Relaxed structures from a DFT study of an As vacancy near the interface of Al2O3 on cation-terminated In0.5Ga0.5As(001)

They can include metastable forms and reference structures, such as a clean host or a free molecule. Learned potentials proposed many of the starting structures, and made any amorphous part.

A periodic cell (Al58As47Ga28H2In28O98, charge -1), relaxed in r2SCAN:
261
Lattice="11.849 0 0 0 11.7451 0 0.4268 0.5867 31.418" pbc="T T T"
In 6.413 5.65 0.05
In 0.453 0.101 0.187
O 8.107 10.862 0.227
In 11.329 6.625 0.32
Ga 2.491 3.596 0.619
Ga 9.027 9.348 0.941
Ga 2.916 9.144 0.968
In 8.092 0.983 1.361
As 4.55 4.41 1.635
As 10.163 4.66 1.628
As 7.584 7.474 1.727
As 1.574 7.369 1.82
As 1.653 1.669 1.912
As 4.471 10.689 1.965
As 10.633 10.733 2.086
Ga 3.181 5.929 3.126
In 11.795 3.218 3.176
In 6.061 8.95 3.238
Ga 8.812 5.962 3.31
In 0.19 8.98 3.411
Ga 3.138 0.405 3.495
Ga 9.026 0.151 3.617
As 4.68 1.986 4.516
As 7.393 4.329 4.474
As 1.711 4.565 4.637
As 4.382 7.529 4.657
As 10.294 7.494 4.69
As 10.336 1.796 4.844
As 7.576 10.386 4.848
As 1.77 10.523 4.797
In 6.072 5.966 6.01
In 5.935 0.33 6.096
Ga 3.144 3.083 6.078
In 0.123 6.063 6.115
In 0.117 0.245 6.207
Ga 8.863 3.284 6.15
Ga 8.976 8.926 6.233
Ga 3.094 9.018 6.205
As 1.738 1.714 7.641
As 7.609 1.695 7.628
As 4.406 4.643 7.581
As 10.347 4.636 7.628
As 7.571 7.469 7.629
As 1.689 7.555 7.626
As 4.458 10.513 7.636
As 10.33 10.49 7.623
Ga 3.069 0.218 9.083
Ga 8.973 0.229 9.074
In 6.004 3.183 9.056
In 11.944 3.158 9.08
Ga 3.07 6.088 9.056
Ga 8.994 6.088 9.086
In 6.03 9.014 9.078
In 11.93 9.03 9.081
As 1.678 4.668 10.545
As 1.67 10.513 10.548
As 4.421 1.713 10.554
As 10.351 1.682 10.567
As 7.621 4.641 10.557
As 4.425 7.539 10.557
As 10.348 7.551 10.574
As 7.626 10.49 10.555
In 6.064 0.273 11.994
Ga 3.043 3.2 11.971
Ga 8.996 3.19 11.996
Ga 3.018 9.008 11.952
Ga 8.975 9.013 12.011
In 6.055 6.115 12.05
In 11.955 6.111 12.064
In 11.943 11.968 12.054
As 4.405 10.485 13.342
As 1.664 1.797 13.468
As 7.637 1.779 13.484
As 4.42 4.632 13.476
As 10.365 4.617 13.536
As 1.676 7.621 13.544
As 10.319 10.461 13.492
As 7.659 7.563 13.567
Ga 3.085 12 14.724
Ga 3.066 6.104 14.915
In 5.995 9.12 14.874
Ga 9 12.015 14.874
In 5.979 3.174 14.987
Ga 9.024 6.047 15.043
In 11.817 8.974 15.047
In 11.942 3.197 15.081
As 1.616 10.693 16.191
As 4.495 1.466 16.324
As 7.462 10.754 16.293
As 4.503 7.554 16.372
As 10.373 1.57 16.484
As 7.648 4.531 16.516
As 1.772 4.703 16.472
As 10.379 7.43 16.671
Ga 2.911 9.056 17.394
Ga 8.764 9.114 17.483
Ga 3.077 2.919 17.611
In 6.432 6.446 17.774
In 0.444 0.492 17.99
Ga 8.889 2.826 17.978
O 1.539 8.007 18.146
In 6.093 0.404 18.253
In 0.491 6.196 18.267
O 7.39 8.165 18.388
O 1.632 2.132 18.584
O 7.858 1.508 18.912
O 4.343 3.354 18.933
H 9.667 3.693 19.005
O 2.825 10.039 19.076
O 8.759 10.179 19.109
O 3.385 6.049 19.501
O 4.351 0.723 19.598
Al 1.366 9 19.571
Al 7.233 9.314 19.742
O 5.737 10.262 19.667
O 0.738 4.645 19.75
Al 4.594 4.865 19.769
O 6.089 5.852 19.783
O 11.516 9.359 19.82
O 11.687 11.78 19.933
Al 1.172 2.979 20.058
Al 10.208 10.661 20.103
Al 4.053 10.809 20.129
O 11.818 6.991 20.466
Al 4.395 2.276 20.556
Al 8.042 1.504 20.726
O 11.498 2.522 20.834
O 6.3 2.238 20.884
O 2.287 8.353 20.941
Al 3.123 6.846 20.982
O 9.605 0.517 21.092
O 2.621 2.964 21.078
Al 0.491 5.543 21.23
O 7.223 8.239 21.189
Al 6.224 6.744 21.344
Al 11.033 8.368 21.326
O 4.779 4.059 21.362
O 9.62 9.572 21.404
O 8.6 3.126 21.486
Al 11.465 0.847 21.589
O 3.213 10.658 21.792
Al 10.325 3.312 21.945
Al 6.74 3.729 21.884
O 7.378 11.968 21.913
O 2.152 5.693 21.981
O 4.577 6.966 21.973
O 4.329 1.248 22.165
O 10.993 4.94 22.219
O 6.964 5.475 22.345
O 1.275 0.963 22.383
Al 3.102 4.112 22.423
O 9.925 7.421 22.468
Al 8.523 8.585 22.487
O 0.36 9.081 22.515
Al 2.177 9.286 22.457
Al 6.015 1.141 22.582
Al 9.017 11.524 22.79
Al 2.904 12.148 22.811
O 10.901 11.476 22.999
O 11.029 2.396 23.29
O 6.559 2.743 23.336
Al 10.316 6.052 23.476
O 1.639 3.779 23.603
O 2.9 8.137 23.621
O 4.181 4.789 23.688
O 8.581 9.998 23.659
Al 1.044 2.103 23.775
Al 3.824 6.597 23.788
O 7.636 7.717 23.827
Al 11.825 10.255 23.807
O 8.88 1.18 23.953
Al 7.319 6.016 24.03
O 1.805 10.362 24.064
O 8.988 5.206 24.238
O 6.187 0.518 24.352
O 2.838 1.301 24.366
O 11.769 6.386 24.454
Al 7.375 1.822 24.572
Al 1.21 5.136 24.726
O 5.292 6.852 24.723
Al 10.333 1.738 24.929
Al 2.41 9.006 25.087
Al 8.198 8.975 25.092
O 12.123 1.479 25.227
Al 5.062 4.707 25.233
O 6.822 4.838 25.246
O 2.644 5.993 25.238
O 11.034 9.597 25.232
O 6.373 9.58 25.348
O 9.483 7.624 25.576
Al 8.567 4.203 25.74
Al 11.408 7.8 25.715
O 10.276 3.416 25.839
Al 6.136 11.26 25.802
Al 3.755 1.477 25.875
Al 5.409 8.205 25.871
O 7.88 2.571 26.02
O 4.66 3.06 25.952
O 1.253 8.354 26.219
O 3.738 8.79 26.204
O 9.79 0.562 26.309
O 1.088 4.323 26.309
O 4.625 11.799 26.54
O 8.589 9.778 26.681
Al 10.296 10.557 26.689
Al 0.794 1.054 26.813
O 4.534 5.404 26.887
Al 2.644 5.152 27.02
O 12.137 11.19 27.049
O 2.457 1.454 27.135
Al 11.483 3.693 27.12
O 11.137 6.617 27.083
Al 9.369 6.749 27.102
O 6.557 7.564 27.093
O 7.014 12.088 27.146
O 8.687 5.154 27.26
Al 8.49 1.368 27.396
Al 2.619 8.126 27.59
Al 4.892 3.685 27.718
O 11.637 2.079 27.866
O 1.921 6.49 27.982
Al 5.59 6.405 28.133
Al 7.613 8.987 28.058
O 3.146 3.839 28.21
O 10.806 9.523 28.214
Al 5.51 12.026 28.269
O 4.927 2.066 28.412
O 4.161 7.608 28.415
O 5.976 9.835 28.404
O 8.627 2.774 28.501
O 6.215 4.686 28.492
Al 12.109 6.256 28.486
O 8.837 7.614 28.481
Al 0.403 10.407 28.595
Al 3.105 2.019 28.727
Al 7.959 4.336 28.725
O 11.813 4.525 28.701
O 2.005 9.566 28.686
O 9.298 12.191 28.889
Al 10.768 1.34 29.26
Al 5.188 8.63 29.43
O 3.839 11.917 29.351
Al 9.96 8.589 29.495
O 8.395 9.683 29.555
O 6.207 7.208 29.727
O 11.409 7.254 29.692
O 11.894 11.739 29.737
Al 3.014 10.462 29.846
O 6.537 12.092 29.801
Al 8.135 11.358 29.941
O 1.846 2.18 29.955
Al 0.706 3.546 30.039
O 8.306 4.882 30.396
O 11.025 2.633 30.512
O 4.186 9.387 30.629
O 1.487 4.736 31.062
In 5.103 0.921 31.176
H 4.664 2.607 31.189
O 10.463 8.922 31.186
O 2.162 10.789 31.332
Ga 9.401 3.654 31.387

A periodic cell (Al58As47Ga28H2In28O98, charge -3), relaxed in r2SCAN:
261
Lattice="11.849 0 0 0 11.7451 0 0.4268 0.5867 31.418" pbc="T T T"
In 5.34 0.929 0.035
Ga 9.023 3.072 0.037
In 6.44 5.652 0.074
In 0.479 0.097 0.178
O 8.154 10.905 0.219
In 11.34 6.72 0.344
Ga 2.727 3.347 0.476
Ga 9.051 9.418 0.945
Ga 2.942 9.198 0.951
In 7.78 1.138 1.318
As 10.227 4.723 1.617
As 4.591 4.433 1.665
As 7.587 7.532 1.734
As 1.605 7.409 1.801
As 1.682 1.647 1.938
As 4.483 10.759 1.86
As 10.67 10.764 2.092
In 11.856 3.252 3.127
Ga 3.202 5.948 3.077
In 6.014 9.066 3.186
Ga 8.835 6.004 3.278
Ga 9.014 0.299 3.436
In 0.205 9.002 3.383
Ga 3.164 0.346 3.462
As 4.674 1.968 4.513
As 7.427 4.355 4.465
As 1.747 4.593 4.625
As 4.41 7.555 4.635
As 10.315 7.519 4.69
As 10.367 1.832 4.796
As 1.78 10.516 4.813
As 7.639 10.453 4.76
In 5.984 0.323 6.046
In 6.084 5.996 5.971
Ga 3.159 3.096 6.054
Ga 8.905 3.298 6.116
In 0.147 6.078 6.087
In 0.116 0.271 6.158
Ga 3.12 9.015 6.187
Ga 8.978 8.978 6.177
As 1.747 1.721 7.627
As 7.631 1.711 7.61
As 4.427 4.66 7.57
As 10.37 4.657 7.623
As 7.592 7.498 7.603
As 1.708 7.562 7.627
As 4.483 10.53 7.622
As 10.342 10.517 7.609
In 6.023 3.195 9.027
Ga 3.087 6.094 9.043
Ga 3.086 0.232 9.056
Ga 8.985 0.247 9.054
In 11.96 3.167 9.06
Ga 9.008 6.112 9.059
In 6.045 9.027 9.054
In 11.941 9.049 9.051
As 4.436 1.729 10.546
As 1.692 4.674 10.546
As 7.636 4.657 10.546
As 1.684 10.525 10.539
As 10.362 1.7 10.567
As 4.439 7.555 10.554
As 10.362 7.573 10.568
As 7.638 10.501 10.551
Ga 3.027 9.019 11.943
In 11.954 0.234 12.039
In 6.072 0.283 11.98
Ga 3.056 3.208 11.965
Ga 9.006 3.207 11.987
In 6.066 6.124 12.036
In 11.964 6.123 12.049
Ga 8.985 9.027 12.003
As 4.412 10.498 13.344
As 1.674 1.804 13.471
As 7.645 1.79 13.483
As 4.429 4.646 13.479
As 10.373 4.634 13.539
As 1.684 7.629 13.546
As 10.328 10.475 13.494
As 7.668 7.571 13.568
Ga 3.09 12.007 14.729
Ga 9.003 0.28 14.874
Ga 3.069 6.111 14.918
In 6 9.125 14.87
In 5.985 3.181 14.983
Ga 9.03 6.059 15.047
In 11.822 8.98 15.044
In 11.949 3.207 15.077
As 1.618 10.701 16.201
As 4.498 1.477 16.331
As 7.464 10.759 16.297
As 4.507 7.563 16.38
As 10.375 1.583 16.488
As 7.649 4.539 16.524
As 1.773 4.712 16.484
As 10.385 7.439 16.681
Ga 2.909 9.06 17.402
Ga 8.763 9.118 17.49
Ga 3.074 2.924 17.623
In 6.427 6.448 17.789
In 0.435 0.498 17.999
Ga 8.887 2.834 17.984
O 1.54 8.01 18.159
In 6.093 0.408 18.256
In 0.491 6.198 18.289
O 7.393 8.166 18.399
O 1.63 2.135 18.596
O 7.859 1.513 18.916
O 4.339 3.356 18.946
H 9.662 3.7 19.016
O 2.827 10.039 19.087
O 8.759 10.182 19.115
O 3.378 6.046 19.517
O 4.35 0.721 19.601
Al 1.37 9.004 19.585
O 5.736 10.258 19.677
O 0.733 4.641 19.768
Al 4.588 4.864 19.789
O 6.083 5.849 19.796
Al 7.235 9.313 19.756
O 11.521 9.357 19.835
O 11.679 11.782 19.94
Al 1.167 2.975 20.075
Al 10.207 10.659 20.116
Al 4.056 10.808 20.14
O 11.804 6.98 20.473
Al 4.396 2.272 20.569
Al 8.036 1.503 20.732
O 11.485 2.522 20.837
O 6.298 2.241 20.885
Al 3.113 6.837 21.004
O 2.281 8.345 20.952
O 9.598 0.512 21.096
O 2.617 2.955 21.093
O 7.217 8.231 21.197
Al 0.472 5.534 21.251
Al 11.028 8.36 21.339
O 4.769 4.051 21.378
Al 6.216 6.737 21.365
O 9.61 9.555 21.4
O 8.592 3.121 21.496
Al 11.452 0.851 21.608
O 3.206 10.649 21.796
Al 6.733 3.72 21.907
O 7.371 11.954 21.899
Al 10.316 3.306 21.961
O 2.138 5.682 21.99
O 4.569 6.953 21.984
O 4.332 1.225 22.162
O 10.971 4.936 22.237
O 1.266 0.955 22.379
Al 3.085 4.104 22.446
O 6.946 5.466 22.366
O 9.921 7.412 22.477
Al 8.519 8.573 22.499
O 0.355 9.067 22.526
Al 2.172 9.277 22.473
Al 6.014 1.114 22.597
Al 9.01 11.514 22.797
Al 2.894 12.144 22.809
O 10.895 11.45 22.99
O 11.023 2.369 23.285
O 6.549 2.718 23.345
Al 10.286 6.048 23.507
O 1.618 3.773 23.61
O 2.898 8.127 23.63
O 4.176 4.77 23.709
O 8.573 9.988 23.66
Al 1.043 2.085 23.793
Al 3.815 6.582 23.832
O 7.636 7.71 23.83
Al 11.817 10.243 23.821
O 8.877 1.173 23.942
Al 7.26 6.021 24.068
O 1.8 10.351 24.069
O 6.206 0.479 24.34
O 2.818 1.316 24.343
O 8.952 5.203 24.255
O 11.751 6.373 24.467
Al 7.371 1.795 24.583
Al 1.195 5.129 24.748
O 5.311 6.856 24.715
Al 10.315 1.729 24.95
Al 2.403 8.993 25.102
Al 8.184 8.968 25.104
O 12.102 1.447 25.227
O 2.633 5.986 25.238
O 11.02 9.585 25.236
Al 5.045 4.639 25.262
O 6.796 4.809 25.261
O 6.364 9.565 25.352
O 9.476 7.607 25.584
Al 11.394 7.789 25.74
O 10.273 3.415 25.838
Al 8.551 4.19 25.759
Al 6.113 11.246 25.819
Al 3.724 1.457 25.872
Al 5.405 8.194 25.898
O 7.882 2.55 26.016
O 4.652 3.018 25.967
O 1.239 8.335 26.217
O 3.728 8.763 26.212
O 9.762 0.543 26.304
O 1.075 4.305 26.318
O 4.587 11.779 26.481
O 8.578 9.765 26.684
Al 10.282 10.548 26.706
Al 0.769 1.041 26.829
O 4.514 5.367 26.89
O 2.424 1.477 27.098
Al 11.47 3.679 27.144
Al 2.629 5.108 27.064
O 11.124 6.596 27.1
Al 9.355 6.735 27.119
O 6.561 7.522 27.086
O 12.125 11.17 27.058
O 6.972 12.075 27.157
O 8.671 5.141 27.274
Al 8.455 1.342 27.421
Al 2.605 8.101 27.612
Al 4.865 3.649 27.759
O 11.588 2.055 27.861
O 1.903 6.467 27.989
Al 5.587 6.381 28.147
Al 7.603 8.976 28.071
O 3.127 3.793 28.229
O 10.792 9.498 28.202
Al 5.452 11.988 28.336
O 4.933 2.041 28.444
O 4.159 7.574 28.409
O 5.961 9.789 28.373
O 8.573 2.762 28.499
O 6.197 4.666 28.509
Al 12.094 6.24 28.516
O 8.826 7.609 28.489
Al 0.39 10.379 28.609
Al 3.115 1.879 28.747
O 11.827 4.504 28.719
O 1.97 9.503 28.698
Al 7.948 4.329 28.762
O 9.273 12.183 28.884
O 3.725 11.841 29.113
Al 10.754 1.313 29.29
Al 5.179 8.608 29.433
Al 9.943 8.594 29.505
O 8.381 9.681 29.555
O 6.206 7.193 29.729
O 11.393 7.25 29.708
O 11.851 11.695 29.744
Al 3.012 10.455 29.819
O 6.482 12.033 29.826
O 1.792 2.059 29.903
Al 0.751 3.493 30.04
Al 8.104 11.357 29.962
O 8.332 4.899 30.408
O 11.044 2.619 30.512
O 4.17 9.37 30.606
O 1.657 4.589 31.042
H 4.266 2.707 31.068
O 10.466 8.964 31.178
O 2.145 10.77 31.296

A periodic cell (Al58As47Ga28H2In28O98, charge -4, net moment 1 μB), relaxed in r2SCAN:
261
Lattice="11.849 0 0 0 11.7451 0 0.4268 0.5867 31.418" pbc="T T T"
Ga 9.122 3.12 0.04
In 6.583 5.71 0.069
O 7.902 10.659 0.169
Ga 2.725 3.307 0.303
In 11.373 6.685 0.336
In 0.424 11.712 0.252
In 6.056 0.141 0.406
Ga 2.958 9.133 0.917
Ga 9.061 9.413 0.944
Ga 7.432 2.064 1.397
As 4.455 4.724 1.571
As 10.291 4.718 1.656
As 1.561 7.452 1.848
As 7.58 7.551 1.783
As 1.7 1.688 1.862
As 4.457 10.592 2.027
As 10.467 11.001 2.072
In 11.825 3.14 3.215
In 6.025 3.228 3.213
Ga 3.115 6.058 3.217
Ga 8.916 6.092 3.239
In 0.062 9.199 3.238
Ga 3.044 0.338 3.396
In 6.071 9.025 3.409
As 7.797 10.635 4.533
As 10.082 1.705 4.558
As 1.688 4.605 4.641
As 4.334 7.604 4.741
As 10.32 7.619 4.667
As 4.473 1.784 4.78
As 7.57 4.699 4.773
As 1.667 10.578 4.803
In 11.79 0.405 6.043
In 6.13 0.177 6.069
Ga 9.048 3.227 6.136
In 0.11 6.151 6.079
Ga 8.893 9.114 6.087
Ga 3.032 3.202 6.177
In 5.983 6.181 6.195
Ga 3.025 9.112 6.217
As 1.633 1.736 7.616
As 7.616 1.75 7.607
As 10.354 4.731 7.63
As 1.657 7.613 7.64
As 4.438 10.587 7.627
As 10.311 10.564 7.58
As 4.391 4.678 7.65
As 7.602 7.652 7.654
Ga 8.967 0.28 9.047
Ga 3.033 0.288 9.052
In 6.022 3.203 9.069
In 11.921 3.229 9.083
Ga 3.032 6.15 9.077
Ga 8.985 6.182 9.07
In 5.991 9.108 9.106
In 11.887 9.109 9.053
As 4.397 1.758 10.55
As 7.624 4.706 10.539
As 1.654 10.565 10.527
As 10.324 1.742 10.556
As 1.658 4.718 10.568
As 4.4 7.593 10.561
As 10.334 7.626 10.585
As 7.61 10.569 10.568
In 6.038 0.329 12.01
In 11.92 0.275 12.022
Ga 3.033 3.245 11.979
Ga 8.988 3.25 11.993
In 6.042 6.162 12.029
Ga 2.988 9.057 11.95
Ga 8.948 9.078 12.019
In 11.93 6.169 12.075
As 4.382 10.522 13.346
As 1.638 1.83 13.452
As 7.623 1.841 13.488
As 4.426 4.674 13.468
As 10.354 4.661 13.548
As 10.309 10.526 13.486
As 7.626 7.612 13.556
As 1.66 7.667 13.558
Ga 3.055 0.292 14.721
Ga 8.986 0.322 14.88
Ga 3.055 6.125 14.913
In 5.983 9.173 14.888
In 5.954 3.207 15.003
Ga 9.005 6.112 15.036
In 11.773 9.01 15.05
In 11.958 3.245 15.088
As 1.602 10.705 16.197
As 4.475 1.482 16.321
As 7.447 10.812 16.308
As 4.489 7.585 16.371
As 10.384 1.616 16.488
As 7.64 4.566 16.515
As 1.797 4.719 16.491
As 10.334 7.482 16.674
Ga 2.862 9.041 17.41
Ga 8.73 9.161 17.473
Ga 3.078 2.926 17.614
In 6.408 6.466 17.779
In 0.442 0.501 18
Ga 8.916 2.882 17.993
O 1.524 7.954 18.161
In 6.093 0.459 18.276
In 0.384 6.146 18.265
O 7.364 8.189 18.383
O 1.639 2.134 18.601
O 7.919 1.554 18.929
O 4.358 3.323 18.951
H 9.7 3.789 18.989
O 2.782 10.011 19.096
O 8.741 10.179 19.14
O 3.447 6.029 19.52
O 4.321 0.694 19.62
Al 1.35 8.921 19.6
O 5.694 10.198 19.729
O 0.795 4.637 19.811
Al 4.637 4.83 19.784
O 6.132 5.817 19.794
Al 7.211 9.306 19.759
O 11.509 9.334 19.844
O 11.687 11.762 19.936
Al 1.193 2.967 20.087
Al 10.211 10.643 20.113
Al 4.032 10.771 20.135
O 11.865 7.001 20.542
Al 4.402 2.24 20.576
Al 8.069 1.486 20.734
O 11.508 2.503 20.838
O 6.316 2.198 20.89
Al 3.162 6.817 20.997
O 2.323 8.321 20.962
O 9.626 0.501 21.109
O 2.645 2.928 21.107
O 7.249 8.205 21.194
Al 0.523 5.535 21.273
O 4.806 4.024 21.379
Al 6.252 6.71 21.357
Al 11.043 8.362 21.366
O 9.629 9.571 21.435
O 8.615 3.106 21.504
Al 11.472 0.83 21.603
O 3.213 10.633 21.809
Al 6.75 3.688 21.905
O 7.4 11.923 21.898
Al 10.344 3.295 21.959
O 2.196 5.674 22.014
O 4.611 6.936 21.993
O 4.352 1.206 22.182
O 11.004 4.925 22.24
O 1.284 0.934 22.386
Al 3.12 4.081 22.446
O 6.975 5.436 22.363
O 9.931 7.406 22.485
Al 8.528 8.56 22.498
O 0.385 9.067 22.537
Al 2.2 9.256 22.476
Al 6.038 1.079 22.59
Al 9.038 11.477 22.788
Al 2.913 12.125 22.818
O 10.921 11.442 23.012
O 11.046 2.357 23.288
O 6.574 2.684 23.345
Al 10.314 6.037 23.501
O 1.641 3.753 23.606
O 2.928 8.11 23.64
O 4.206 4.747 23.706
O 8.584 9.965 23.672
Al 1.063 2.068 23.793
Al 3.839 6.558 23.809
O 7.645 7.683 23.831
Al 11.856 10.239 23.832
O 8.899 1.142 23.937
Al 7.303 5.986 24.054
O 1.834 10.338 24.088
O 8.987 5.175 24.246
O 6.229 12.185 24.346
O 2.833 1.302 24.354
O 11.786 6.361 24.453
Al 7.392 1.754 24.577
Al 1.216 5.106 24.737
O 5.317 6.816 24.729
Al 10.341 1.69 24.933
Al 8.206 8.935 25.097
Al 2.438 8.978 25.109
O 12.125 1.426 25.23
O 2.657 5.951 25.24
O 11.051 9.557 25.234
Al 5.073 4.646 25.258
O 6.829 4.783 25.252
O 6.384 9.533 25.368
O 9.512 7.565 25.562
Al 8.573 4.146 25.736
Al 11.433 7.769 25.729
O 10.287 3.373 25.823
Al 6.129 11.218 25.835
Al 3.736 1.458 25.883
Al 5.431 8.156 25.905
O 7.896 2.514 26.014
O 4.668 3.019 25.962
O 1.274 8.314 26.219
O 3.759 8.74 26.226
O 9.782 0.503 26.294
O 1.079 4.288 26.308
O 4.611 11.784 26.495
O 8.615 9.711 26.676
Al 10.313 10.511 26.699
Al 0.789 1.026 26.835
O 4.544 5.359 26.894
Al 2.647 5.096 27.038
O 12.152 11.149 27.049
O 2.438 1.475 27.112
Al 11.477 3.654 27.129
O 11.169 6.566 27.081
Al 9.402 6.671 27.083
O 6.603 7.456 27.071
O 6.993 12.052 27.171
O 8.716 5.082 27.255
Al 8.484 1.311 27.406
Al 2.637 8.079 27.616
Al 4.876 3.649 27.752
O 11.59 2.034 27.86
O 1.933 6.446 27.985
Al 7.64 8.871 28.032
Al 5.616 6.342 28.145
O 3.131 3.793 28.203
O 10.842 9.45 28.19
Al 5.454 12.057 28.34
O 4.94 2.056 28.442
O 4.19 7.538 28.42
O 6.025 9.691 28.353
O 8.611 2.715 28.503
O 6.237 4.639 28.494
Al 12.127 6.209 28.503
O 8.878 7.511 28.471
Al 0.424 10.361 28.598
Al 7.981 4.287 28.745
O 11.815 4.483 28.704
O 2.011 9.49 28.696
Al 3.113 1.911 28.775
O 9.315 12.13 28.87
O 3.743 11.855 29.111
Al 10.767 1.3 29.292
Al 5.22 8.571 29.428
Al 9.992 8.522 29.481
O 8.448 9.575 29.479
O 6.233 7.145 29.74
O 11.441 7.222 29.701
O 11.872 11.679 29.726
Al 3.057 10.457 29.803
Al 8.147 11.226 29.849
O 6.534 11.942 29.784
O 1.754 2.076 29.901
Al 0.719 3.499 30.053
O 8.377 4.883 30.39
O 10.973 2.651 30.515
O 4.222 9.364 30.595
H 4.156 3.227 30.712
O 1.574 4.634 31.054
O 10.448 8.897 31.183
O 2.196 10.745 31.285
